Relaxed structures: Zn3Ga2Se6

In Zn3Ga2Se6, one Zn atom in 9 was replaced by Li, B or In. All runs used one cell of 33 atoms, in which the atoms and the lattice relaxed.

Zn3Ga2Se6 (R3), relaxed in r2SCAN+D3(BJ)-ATM:
{"group": "R3", "cell": {"a": 6.827, "c": 19.279}, "sites": [["Ga", "3a", 0, 0, 0.1647], ["Ga", "3a", 0, 0, 0.5006], ["Se", "3a", 0, 0, 0.2911], ["Se", "3a", 0, 0, 0.627], ["Se", "3a", 0, 0, 0.947], ["Se", "9b", 0.0076, 0.3399, 0.4606], ["Zn", "9b", 0.0057, 0.3148, 0.0003]]}

Li substituting for Zn in Zn3Ga2Se6 (R3), 1 in 9, relaxed in r2SCAN:
33
Lattice="-3.4492 5.9635 -0.0283 3.4362 5.956 0.0015 -0.0839 0.0436 -19.2971" pbc="T T T"
Se -0.06 4.016 -18.543
Se -0.07 7.989 -18.506
Se -3.512 6.005 -18.336
Ga -0.069 4.019 -16.101
Ga -0.079 7.994 -16.065
Se -1.208 2.015 -15.335
Se 2.228 4.038 -15.314
Se -1.249 6.002 -15.342
Zn -1.143 6.105 -12.874
Zn 2.078 8.027 -12.866
Zn -1.206 9.862 -12.866
Se -0.096 4.026 -12.063
Se 3.357 6.017 -12.108
Se -0.091 7.998 -11.892
Ga -0.071 4.022 -9.596
Ga 3.334 5.981 -9.641
Se 2.213 3.999 -8.918
Se -1.242 6.019 -8.893
Se 2.186 7.981 -8.879
Zn -1.102 2.067 -6.394
Li 2.21 3.956 -6.404
Zn -1.171 5.829 -6.408
Se -0.017 7.894 -5.663
Se 3.408 5.967 -5.611
Se -0.054 3.972 -5.49
Ga 0.034 7.917 -3.268
Ga -3.411 5.967 -3.245
Se -1.102 2.013 -2.463
Se -1.105 5.916 -2.473
Se -1.142 9.917 -2.494
Zn -1.031 10.032 -0.053
Zn -1.264 5.986 -0.027
Zn 2.354 7.807 -0.015

Li substituting for Zn in Zn3Ga2Se6 (R3), 1 in 9, relaxed in PBEsol:
33
Lattice="-3.4103 5.9072 -0.0234 3.4029 5.903 0.0004 -0.0669 0.0374 -19.1503" pbc="T T T"
Se -0.043 3.974 -18.404
Se -0.05 7.911 -18.38
Se -3.456 5.944 -18.151
Ga -0.051 3.977 -15.963
Ga -0.058 7.914 -15.939
Se -1.149 1.938 -15.225
Se 2.256 4.046 -15.203
Se -1.277 5.944 -15.232
Zn -1.112 6.051 -12.783
Zn 2.068 7.944 -12.777
Zn -1.165 9.763 -12.768
Se -0.079 3.983 -11.984
Se 3.341 5.958 -12.015
Se -0.07 7.917 -11.758
Ga -0.049 3.978 -9.518
Ga 3.32 5.923 -9.55
Se -1.167 9.806 -8.89
Se -1.175 6.005 -8.822
Se 2.126 7.909 -8.813
Li 2.139 3.922 -6.379
Zn -1.142 5.768 -6.359
Zn -1.081 2.064 -6.348
Se 3.362 5.898 -5.596
Se -0.026 7.837 -5.628
Se -0.067 3.935 -5.358
Ga -3.373 5.909 -3.222
Ga 0.036 7.848 -3.231
Se -1.057 2.042 -2.454
Se 2.228 3.923 -2.454
Se -1.063 5.812 -2.463
Zn -1.016 9.949 -0.053
Zn -1.255 5.928 -0.033
Zn 2.339 7.734 -0.022

Li substituting for Zn in Zn3Ga2Se6 (R3), 1 in 9, relaxed in r2SCAN+D3(BJ)-ATM:
33
Lattice="-3.4242 5.9254 -0.0253 3.4142 5.9197 0.0011 -0.0744 0.0394 -19.2151" pbc="T T T"
Se -0.051 3.987 -18.46
Se -0.059 7.936 -18.43
Se -3.477 5.963 -18.24
Ga -0.061 3.99 -16.026
Ga -0.07 7.94 -15.996
Se -1.181 1.978 -15.271
Se 2.234 4.029 -15.251
Se -1.256 5.961 -15.279
Zn -1.131 6.066 -12.822
Zn 2.069 7.97 -12.815
Zn -1.186 9.797 -12.812
Se 3.34 5.976 -12.051
Se -0.09 3.998 -12.013
Se -0.084 7.944 -11.824
Ga -0.061 3.992 -9.554
Ga 3.321 5.942 -9.592
Se 2.219 3.949 -8.882
Se -1.21 5.997 -8.854
Se 2.156 7.931 -8.842
Zn -1.089 2.06 -6.369
Li 2.186 3.931 -6.392
Zn -1.15 5.792 -6.382
Se 3.384 5.922 -5.596
Se -0.018 7.855 -5.638
Se -0.046 3.947 -5.438
Ga -3.386 5.926 -3.232
Ga 0.035 7.87 -3.248
Se -1.081 2.017 -2.456
Se -1.084 5.859 -2.466
Se -1.155 9.856 -2.483
Zn -1.024 9.973 -0.052
Zn -1.256 5.946 -0.03
Zn 2.343 7.76 -0.018

B substituting for Zn in Zn3Ga2Se6 (R3), 1 in 9, relaxed in r2SCAN:
33
Lattice="-3.3759 5.9007 0.0181 3.414 5.9228 -0.0216 0.1122 0.0063 -19.2613" pbc="T T T"
Zn -0.902 9.987 -19.218
Se 0.1 3.969 -18.513
Se 0.133 7.893 -18.47
Se 0.118 0.058 -18.286
Ga 0.106 3.962 -16.057
Ga 0.142 7.887 -16.009
Se -0.971 1.952 -15.26
Se -1.048 5.927 -15.255
Se -0.966 9.917 -15.309
Zn -0.927 9.752 -12.855
Zn -0.884 6.026 -12.783
Zn 2.294 7.953 -12.81
Se -3.251 5.91 -12.044
Se 0.171 3.959 -11.922
Se 0.146 7.926 -11.805
Ga 0.098 11.764 -9.559
Ga 0.076 3.926 -9.461
Se 2.221 7.901 -8.892
Se -0.938 6.026 -8.841
Se -1.028 9.626 -8.488
Zn -0.971 2.045 -6.482
B 2.156 3.853 -6.481
Zn -1.026 5.761 -6.455
Se 3.299 5.674 -5.752
Se -0.084 8.07 -5.721
Se 0.332 3.908 -5.566
Ga 3.322 5.89 -3.263
Ga -0.083 7.951 -3.234
Se -1.134 5.873 -2.554
Se 2.252 7.954 -2.571
Se 2.122 3.977 -2.426
Zn -1.257 5.957 -0.067
Zn 2.321 7.791 -0.087

B substituting for Zn in Zn3Ga2Se6 (R3), 1 in 9, relaxed in PBEsol:
33
Lattice="-3.352 5.8345 0.0142 3.3769 5.8489 -0.0177 0.0896 0.006 -19.1248" pbc="T T T"
Zn -0.924 9.862 -19.091
Se 0.078 3.909 -18.371
Se 0.11 7.784 -18.358
Se 0.105 0.044 -18.117
Ga 0.077 3.903 -15.923
Ga 0.109 7.782 -15.901
Se -0.965 1.86 -15.154
Se -1.133 5.849 -15.15
Se -0.958 9.842 -15.211
Zn -0.945 9.624 -12.78
Zn -0.908 5.959 -12.704
Zn 2.232 7.847 -12.724
Se 0.144 3.908 -11.863
Se -3.251 5.837 -11.944
Se 0.112 7.829 -11.677
Ga -3.283 5.797 -9.456
Ga 0.059 3.89 -9.401
Se -0.909 6.031 -8.795
Se 2.12 7.803 -8.834
Se -1 9.522 -8.449
Zn -0.994 2.046 -6.435
B 2.162 3.858 -6.427
Zn -1.023 5.71 -6.424
Se 3.257 5.61 -5.722
Se -0.095 7.991 -5.677
Se 0.331 3.884 -5.519
Ga 3.276 5.796 -3.212
Ga -0.087 7.849 -3.182
Se -1.111 2.058 -2.538
Se -1.103 5.733 -2.548
Se 2.005 3.909 -2.405
Zn -1.254 5.865 -0.084
Zn 2.311 7.68 -0.095

B substituting for Zn in Zn3Ga2Se6 (R3), 1 in 9, relaxed in r2SCAN+D3(BJ)-ATM:
33
Lattice="-3.355 5.8696 0.0185 3.3982 5.8947 -0.0153 0.0954 -0.0046 -19.1617" pbc="T T T"
Zn -0.905 9.934 -19.115
Se 0.088 3.941 -18.411
Se 0.123 7.846 -18.376
Se 0.105 0.052 -18.177
Ga 0.091 3.935 -15.964
Ga 0.13 7.839 -15.923
Se -0.972 1.916 -15.18
Se -1.075 5.891 -15.174
Se -0.96 9.876 -15.229
Zn -0.931 9.695 -12.788
Zn -0.898 5.991 -12.714
Zn 2.266 7.902 -12.735
Se -3.249 5.868 -11.965
Se 0.153 3.93 -11.867
Se 0.128 7.878 -11.722
Ga 0.093 11.696 -9.488
Ga 0.065 3.898 -9.415
Se -0.935 6 -8.795
Se 2.189 7.853 -8.84
Se -1.018 9.554 -8.457
B 2.141 3.809 -6.455
Zn -0.969 2.028 -6.443
Zn -1.02 5.729 -6.413
Se -0.077 8.017 -5.688
Se -0.068 11.516 -5.704
Se 0.33 3.879 -5.53
Ga 3.313 5.87 -3.247
Ga -0.079 7.917 -3.207
Se -1.143 2.042 -2.542
Se -1.111 5.831 -2.544
Se 2.098 3.969 -2.412
Zn -1.245 5.928 -0.07
Zn 2.32 7.758 -0.087

In substituting for Zn in Zn3Ga2Se6 (R3), 1 in 9, relaxed in r2SCAN:
33
Lattice="-3.4783 5.9962 -0.0643 3.4406 5.9744 -0.0438 -0.0582 0.1769 -19.5883" pbc="T T T"
Zn -1.355 6.156 -19.582
Zn 2.304 7.96 -19.577
Se -0.033 4.136 -18.831
Se -0.059 8.133 -18.82
Se -0.081 12.093 -18.65
Ga -0.028 4.165 -16.381
Ga -0.061 8.163 -16.372
Se -1.186 2.17 -15.605
Se 2.262 4.167 -15.567
Se -1.209 6.155 -15.635
Zn -1.093 6.307 -13.184
Zn 2.089 8.215 -13.199
Zn -1.179 10.032 -13.159
Se -0.02 0.238 -12.381
Se -0.074 4.201 -12.326
Se -0.051 8.182 -12.16
Ga -0.048 0.234 -9.936
Ga -0.102 4.201 -9.889
Se 2.237 4.202 -9.284
Se -1.251 6.174 -9.066
Se -1.197 2.181 -9.049
Zn -1.117 2.096 -6.575
In 2.04 3.865 -6.578
Zn -1.255 5.816 -6.628
Se 0.025 7.768 -5.679
Se -0.031 0.076 -5.613
Se -0.312 4.006 -5.413
Ga -3.421 5.959 -3.209
Ga 0.075 7.863 -3.231
Se -1.13 9.892 -2.578
Se -1.123 5.901 -2.453
Se -1.076 1.971 -2.407
Zn -1.056 10.042 -0.101

In substituting for Zn in Zn3Ga2Se6 (R3), 1 in 9, relaxed in PBEsol:
33
Lattice="-3.4151 5.92 -0.011 3.4161 5.9206 -0.0028 -0.0231 0.0226 -19.3846" pbc="T T T"
Zn -1.281 5.948 -19.366
Zn 2.324 7.79 -19.363
Se -0.006 3.965 -18.58
Se -0.014 7.918 -18.591
Se -3.431 5.931 -18.367
Ga -0.012 3.976 -16.138
Ga -0.016 7.927 -16.138
Se -1.114 1.933 -15.41
Se 2.303 4.049 -15.399
Se -1.232 5.952 -15.415
Zn -1.06 6.066 -12.976
Zn 2.109 7.956 -12.976
Zn -1.111 9.756 -12.971
Se -0.019 0.036 -12.197
Se -0.028 3.979 -12.159
Se -0.02 7.925 -11.928
Ga -0.012 0.033 -9.738
Ga -0.075 3.965 -9.704
Se -1.093 9.721 -9.104
Se -1.086 6.082 -8.97
Se 2.105 7.894 -8.97
Zn -1.085 2.062 -6.561
Zn -1.138 5.789 -6.571
In 2.152 3.943 -6.495
Se 0.037 0.1 -5.569
Se 0.043 7.768 -5.595
Se -0.157 3.941 -5.415
Ga 0.031 7.872 -3.065
Ga -3.378 5.933 -3.03
Se 2.142 3.941 -2.462
Se -1.036 2.128 -2.418
Se -1.017 5.757 -2.422
Zn -1.049 9.974 -0.017

In substituting for Zn in Zn3Ga2Se6 (R3), 1 in 9, relaxed in r2SCAN+D3(BJ)-ATM:
33
Lattice="-3.4555 5.9553 -0.0628 3.4187 5.9339 -0.0515 -0.0318 0.1867 -19.5038" pbc="T T T"
Zn -1.325 6.119 -19.503
Zn 2.317 7.916 -19.505
Se -0.009 4.118 -18.75
Se -0.034 8.087 -18.749
Se -0.056 12.02 -18.561
Ga -0.002 4.148 -16.307
Ga -0.034 8.118 -16.307
Se -1.199 6.126 -15.573
Se -1.141 2.146 -15.539
Se 2.286 4.169 -15.507
Zn 2.101 8.169 -13.152
Zn -1.06 6.279 -13.134
Zn -1.141 9.976 -13.108
Se 0.009 0.25 -12.327
Se -0.044 4.186 -12.275
Se -0.021 8.138 -12.096
Ga -0.021 0.247 -9.889
Ga -0.075 4.186 -9.844
Se 2.261 4.165 -9.244
Se -1.194 2.18 -9.016
Se -1.203 6.169 -9.024
Zn -1.111 2.08 -6.554
In 2.005 3.817 -6.565
Zn -1.245 5.775 -6.603
Se 3.376 5.991 -5.654
Se 0.021 7.721 -5.655
Se -0.314 3.975 -5.368
Ga -3.407 5.912 -3.199
Ga 0.07 7.811 -3.212
Se -1.154 9.823 -2.574
Se -1.058 1.975 -2.401
Se -1.112 5.839 -2.448
Zn -1.055 9.974 -0.11
